Relaxed structures from a DFT study of the ligand transfer Cl* + Al(CH3)3 → CH3* + AlCl(CH3)2, which hands CH3 to a top Zn atom (originally bonded to 4 Cl) on δ-ZnCl2(100)

They can include metastable forms and reference structures, such as a clean host or a free molecule. Learned potentials proposed many of the starting structures, and made any amorphous part.

A slab (48 Cl and 24 Zn atoms), relaxed in r2SCAN+rVV10 with the first 25 atoms held:
72
Lattice="14.2558 0 0 6.3256 12.7756 0 0 0 27.5" pbc="T T F"
Cl 6.195 4.799 6
Cl 2.006 2.344 6.452
Cl 12.91 4.214 7.251
Cl 17.442 6.959 7.283
Cl 15.6 10.086 7.442
Zn 5.166 5.854 7.519
Cl 10.482 6.869 7.508
Cl 8.412 10.094 7.647
Cl 7.174 0.684 7.755
Zn 14.795 3.113 7.763
Cl 14.066 0.387 8.644
Zn 17.054 8.763 8.643
Zn 15.07 12.024 8.581
Zn 12.102 5.801 8.713
Zn 9.831 8.683 8.748
Cl 10.554 0.621 8.873
Cl 4.771 3.65 9.021
Cl 8.427 3.988 9.052
Cl 6.236 7.026 9.148
Cl 18.858 10.069 9.106
Zn 7.963 11.846 9.054
Zn 6.776 2.445 9.185
Cl 13.71 7.322 9.242
Cl 11.514 10.148 9.256
Cl 3.399 0.429 9.473
Zn 18.573 12.204 9.768
Cl 15.346 3.517 9.916
Zn 3.104 2.538 10.232
Zn 7.903 5.889 10.198
Zn 13.26 9.261 10.382
Cl 11.494 4.564 10.536
Cl 16.612 7.703 10.639
Cl 14.695 11.063 10.591
Cl 9.34 7.591 10.699
Cl 7.478 10.646 10.924
Cl 6.321 1.289 11.102
Cl 18.701 12.627 12.002
Cl 7.129 5.127 12.206
Cl 5.51 8.401 12.307
Cl 9.386 2.194 12.397
Cl 3.602 3.035 12.407
Cl 14.567 5.619 12.372
Cl 10.781 11.541 12.419
Zn 12.391 5.04 12.568
Zn 17.531 8.199 12.647
Cl 13.422 8.983 12.64
Zn 8.565 11.295 12.794
Zn 7.293 1.651 13.119
Cl 1.17 0.425 13.403
Cl 16.502 10.019 13.513
Cl 11.028 6.532 13.625
Cl 12.634 3.158 13.827
Zn 18.09 11.562 13.943
Zn 2.734 1.886 14.171
Cl 3.245 6.527 14.201
Cl 8.586 9.488 14.179
Cl 13.784 12.434 14.232
Zn 10.551 2.419 14.319
Zn 6.467 8.683 14.325
Zn 7.588 4.879 14.438
Zn 15.472 5.525 14.448
Zn 12.54 7.999 14.476
Zn 11.658 11.7 14.505
Cl 6.29 2.997 14.654
Cl 10.896 0.408 15.328
Cl 5.363 10.469 15.265
Cl 15.94 3.51 15.426
Cl 4.027 0.542 15.523
Cl 9.47 4.08 15.486
Cl 6.787 6.734 15.509
Cl 14.059 6.822 15.724
Cl 11.759 9.757 15.712

A slab (1 Al, 3 C, 48 Cl, 9 H and 24 Zn atoms), relaxed in r2SCAN+rVV10 with the first 25 atoms held:
85
Lattice="14.2558 0 0 6.3256 12.7756 0 0 0 27.5" pbc="T T F"
Cl 6.195 4.799 6
Cl 2.006 2.344 6.452
Cl 12.91 4.214 7.251
Cl 17.442 6.959 7.283
Cl 15.6 10.086 7.442
Zn 5.166 5.854 7.519
Cl 10.482 6.869 7.508
Cl 8.412 10.094 7.647
Cl 7.174 0.684 7.755
Zn 14.795 3.113 7.763
Cl 14.066 0.387 8.644
Zn 17.054 8.763 8.643
Zn 15.07 12.024 8.581
Zn 12.102 5.801 8.713
Zn 9.831 8.683 8.748
Cl 10.554 0.621 8.873
Cl 4.771 3.65 9.021
Cl 8.427 3.988 9.052
Cl 6.236 7.026 9.148
Cl 18.858 10.069 9.106
Zn 7.963 11.846 9.054
Zn 6.776 2.445 9.185
Cl 13.71 7.322 9.242
Cl 11.514 10.148 9.256
Cl 3.399 0.429 9.473
Zn 18.573 12.205 9.764
Cl 15.35 3.521 9.914
Zn 3.105 2.537 10.232
Zn 7.902 5.889 10.2
Zn 13.252 9.257 10.389
Cl 11.507 4.566 10.544
Cl 16.635 7.658 10.618
Cl 14.686 11.063 10.587
Cl 9.345 7.584 10.699
Cl 7.48 10.655 10.932
Cl 6.317 1.288 11.096
Cl 18.733 12.645 11.994
Cl 7.116 5.126 12.206
Cl 5.521 8.406 12.309
Cl 9.383 2.213 12.398
Cl 3.591 3.012 12.415
Cl 14.579 5.612 12.391
Cl 10.769 11.54 12.429
Zn 12.398 5.059 12.577
Zn 17.54 8.166 12.626
Cl 13.429 8.969 12.64
Zn 8.557 11.29 12.817
Zn 7.286 1.658 13.111
Cl 16.515 10.023 13.415
Cl 1.161 0.405 13.464
Cl 11.043 6.55 13.634
Cl 12.619 3.176 13.848
Zn 18.135 11.502 13.883
Zn 2.736 1.877 14.199
Cl 3.252 6.53 14.211
Cl 8.576 9.482 14.196
Cl 13.791 12.418 14.166
Zn 10.52 2.493 14.323
Zn 6.461 8.668 14.339
Zn 7.561 4.889 14.442
Zn 15.477 5.524 14.473
Zn 12.56 8.012 14.504
Zn 11.665 11.706 14.51
Cl 6.297 2.987 14.661
Cl 10.921 0.411 15.249
Cl 5.34 10.45 15.283
Cl 15.936 3.506 15.443
Cl 4.054 0.549 15.539
Cl 9.457 4.127 15.497
Cl 6.749 6.726 15.526
Cl 14.076 6.832 15.74
Cl 11.761 9.768 15.719
H 14.976 10.52 16.166
H 16.556 9.899 16.651
H 7.816 0.919 16.912
C 15.707 10.506 16.98
Al 16.22 12.296 17.602
C 8.54 0.933 17.732
H 8.973 1.937 17.772
H 15.239 9.953 17.804
H 18.72 11.903 18.125
H 11.937 0.768 18.584
C 17.917 12.506 18.559
H 7.96 0.817 18.656
H 17.819 12.186 19.602

A slab (1 Al, 3 C, 48 Cl, 9 H and 24 Zn atoms), relaxed in r2SCAN+rVV10 with the first 25 atoms held:
85
Lattice="14.2558 0 0 6.3256 12.7756 0 0 0 27.5" pbc="T T F"
Cl 6.195 4.799 6
Cl 2.006 2.344 6.452
Cl 12.91 4.214 7.251
Cl 17.442 6.959 7.283
Cl 15.6 10.086 7.442
Zn 5.166 5.854 7.519
Cl 10.482 6.869 7.508
Cl 8.412 10.094 7.647
Cl 7.174 0.684 7.755
Zn 14.795 3.113 7.763
Cl 14.066 0.387 8.644
Zn 17.054 8.763 8.643
Zn 15.07 12.024 8.581
Zn 12.102 5.801 8.713
Zn 9.831 8.683 8.748
Cl 10.554 0.621 8.873
Cl 4.771 3.65 9.021
Cl 8.427 3.988 9.052
Cl 6.236 7.026 9.148
Cl 18.858 10.069 9.106
Zn 7.963 11.846 9.054
Zn 6.776 2.445 9.185
Cl 13.71 7.322 9.242
Cl 11.514 10.148 9.256
Cl 3.399 0.429 9.473
Zn 18.573 12.205 9.767
Cl 15.347 3.518 9.915
Zn 3.104 2.538 10.231
Zn 7.904 5.89 10.199
Zn 13.25 9.255 10.39
Cl 11.504 4.576 10.55
Cl 16.644 7.642 10.611
Cl 14.68 11.064 10.585
Cl 9.345 7.586 10.7
Cl 7.483 10.657 10.935
Cl 6.314 1.291 11.096
Cl 18.739 12.654 11.996
Cl 7.124 5.123 12.206
Cl 5.536 8.395 12.304
Cl 9.386 2.214 12.39
Cl 3.594 3.028 12.41
Cl 14.581 5.61 12.394
Cl 10.777 11.534 12.429
Zn 12.399 5.061 12.585
Zn 17.554 8.16 12.614
Cl 13.433 8.963 12.642
Zn 8.564 11.295 12.816
Zn 7.291 1.659 13.108
Cl 16.526 10.03 13.368
Cl 1.173 0.417 13.451
Cl 11.045 6.551 13.644
Cl 12.622 3.17 13.848
Zn 18.129 11.51 13.883
Cl 13.804 12.414 14.15
Zn 2.748 1.885 14.192
Cl 3.254 6.546 14.218
Cl 8.577 9.494 14.205
Zn 10.526 2.477 14.316
Zn 6.465 8.67 14.337
Zn 7.567 4.886 14.441
Zn 15.484 5.531 14.473
Zn 12.566 8.014 14.511
Zn 11.679 11.712 14.508
Cl 6.298 2.987 14.657
Cl 10.893 0.399 15.26
Cl 5.334 10.45 15.276
Cl 15.955 3.514 15.441
Cl 4.059 0.55 15.533
Cl 9.46 4.112 15.496
Cl 6.761 6.727 15.524
Cl 14.072 6.822 15.746
Cl 11.772 9.775 15.724
H 14.988 10.333 16.006
H 16.575 9.853 16.615
H 8.263 1.551 16.876
C 15.653 10.383 16.872
H 7.163 0.245 17.272
Al 15.937 12.208 17.535
C 8.115 0.704 17.554
H 15.172 9.793 17.663
H 18.402 12.031 18.291
H 11.458 0.873 18.633
H 7.985 1.137 18.551
C 17.521 12.587 18.623
H 17.349 12.302 19.668

A slab (1 Al, 3 C, 48 Cl, 9 H and 24 Zn atoms), relaxed in r2SCAN+rVV10 with the first 25 atoms held:
85
Lattice="14.2558 0 0 6.3256 12.7756 0 0 0 27.5" pbc="T T F"
Cl 6.195 4.799 6
Cl 2.006 2.344 6.452
Cl 12.91 4.214 7.251
Cl 17.442 6.959 7.283
Cl 15.6 10.086 7.442
Zn 5.166 5.854 7.519
Cl 10.482 6.869 7.508
Cl 8.412 10.094 7.647
Cl 7.174 0.684 7.755
Zn 14.795 3.113 7.763
Cl 14.066 0.387 8.644
Zn 17.054 8.763 8.643
Zn 15.07 12.024 8.581
Zn 12.102 5.801 8.713
Zn 9.831 8.683 8.748
Cl 10.554 0.621 8.873
Cl 4.771 3.65 9.021
Cl 8.427 3.988 9.052
Cl 6.236 7.026 9.148
Cl 18.858 10.069 9.106
Zn 7.963 11.846 9.054
Zn 6.776 2.445 9.185
Cl 13.71 7.322 9.242
Cl 11.514 10.148 9.256
Cl 3.399 0.429 9.473
Zn 18.571 12.203 9.764
Cl 15.347 3.512 9.918
Zn 3.108 2.54 10.235
Zn 7.897 5.884 10.204
Zn 13.258 9.261 10.386
Cl 11.486 4.569 10.53
Cl 16.623 7.702 10.639
Cl 14.692 11.069 10.591
Cl 9.338 7.58 10.698
Cl 7.484 10.631 10.916
Cl 6.301 1.309 11.115
Cl 18.698 12.602 12.001
Cl 7.116 5.085 12.205
Cl 9.395 2.152 12.343
Cl 5.52 8.392 12.31
Cl 3.611 3.061 12.407
Cl 14.567 5.654 12.362
Cl 10.79 11.516 12.407
Zn 12.397 5.06 12.555
Cl 13.432 8.994 12.64
Zn 17.542 8.176 12.654
Zn 8.572 11.294 12.783
Zn 7.321 1.63 13.115
Cl 1.164 0.433 13.335
Cl 16.514 9.994 13.527
Cl 11.048 6.564 13.601
Cl 12.665 3.135 13.738
Zn 18.099 11.542 13.948
Zn 2.698 1.905 14.143
Zn 10.595 2.387 14.241
Cl 3.256 6.498 14.203
Cl 8.589 9.504 14.187
Cl 13.794 12.41 14.198
Zn 6.476 8.683 14.328
Zn 7.64 4.901 14.426
Zn 15.463 5.532 14.441
Zn 12.552 8.021 14.486
Zn 11.659 11.702 14.498
Cl 6.36 2.981 14.713
Cl 10.9 0.407 15.309
Cl 5.371 10.466 15.276
Cl 15.849 3.492 15.384
Cl 9.56 4.101 15.366
Cl 4.003 0.548 15.465
Cl 6.786 6.724 15.498
Cl 14.07 6.841 15.722
Cl 11.764 9.772 15.72
H 4.36 4.192 16.969
H 7.498 0.558 17.058
H 3.716 2.663 17.564
H 5.91 0.147 17.711
C 4.485 3.418 17.734
H 7.665 4.961 17.745
C 6.764 0.817 17.828
Al 6.313 2.722 17.784
H 8.725 3.622 18.191
C 7.707 4.006 18.274
H 4.254 3.904 18.69
H 7.239 0.573 18.785
H 7.547 4.251 19.333

A slab (1 C, 47 Cl, 3 H and 24 Zn atoms), relaxed in r2SCAN+rVV10 with the first 25 atoms held:
75
Lattice="14.2558 0 0 6.3256 12.7756 0 0 0 27.5" pbc="T T F"
Cl 6.195 4.799 6
Cl 2.006 2.344 6.452
Cl 12.91 4.214 7.251
Cl 17.442 6.959 7.283
Cl 15.6 10.086 7.442
Zn 5.166 5.854 7.519
Cl 10.482 6.869 7.508
Cl 8.412 10.094 7.647
Cl 7.174 0.684 7.755
Zn 14.795 3.113 7.763
Cl 14.066 0.387 8.644
Zn 17.054 8.763 8.643
Zn 15.07 12.024 8.581
Zn 12.102 5.801 8.713
Zn 9.831 8.683 8.748
Cl 10.554 0.621 8.873
Cl 4.771 3.65 9.021
Cl 8.427 3.988 9.052
Cl 6.236 7.026 9.148
Cl 18.858 10.069 9.106
Zn 7.963 11.846 9.054
Zn 6.776 2.445 9.185
Cl 13.71 7.322 9.242
Cl 11.514 10.148 9.256
Cl 3.399 0.429 9.473
Zn 18.579 12.208 9.774
Cl 15.345 3.507 9.915
Zn 7.929 5.908 10.137
Zn 3.096 2.53 10.253
Zn 13.233 9.253 10.423
Cl 11.5 4.582 10.544
Cl 16.64 7.693 10.635
Cl 14.652 11.088 10.588
Cl 9.332 7.585 10.704
Cl 7.529 10.668 10.947
Cl 6.401 1.366 11.153
Cl 18.737 12.713 11.984
Cl 7.311 5.077 12.286
Cl 5.549 8.342 12.308
Cl 9.486 2.216 12.416
Cl 3.649 3.096 12.392
Cl 14.592 5.593 12.356
Cl 10.899 11.554 12.437
Zn 12.403 5.092 12.582
Zn 17.551 8.223 12.641
Cl 13.516 8.897 12.639
Zn 7.293 2.666 12.719
Zn 8.706 11.37 12.786
Cl 1.239 0.499 13.277
Cl 16.567 10.103 13.424
H 14.314 12.601 13.483
Cl 11.017 6.576 13.591
Cl 12.641 3.228 13.875
Zn 18.129 11.652 13.923
Zn 2.776 1.923 14.182
Cl 17.47 6.606 14.239
Cl 8.619 9.535 14.153
Zn 6.504 8.812 14.288
Zn 10.577 2.463 14.386
Zn 15.442 5.566 14.456
Zn 12.481 8.089 14.514
Zn 12.047 11.917 14.462
C 13.918 12.446 14.49
Cl 6.355 3.087 14.715
Zn 7.615 5.011 14.714
H 14.494 11.638 14.944
H 7.754 0.569 15.088
Cl 5.388 10.554 15.25
Cl 10.978 0.462 15.371
Cl 15.954 3.556 15.41
Cl 4.043 0.593 15.472
Cl 9.531 4.146 15.579
Cl 6.751 6.872 15.582
Cl 14 6.821 15.711
Cl 11.684 9.803 15.67
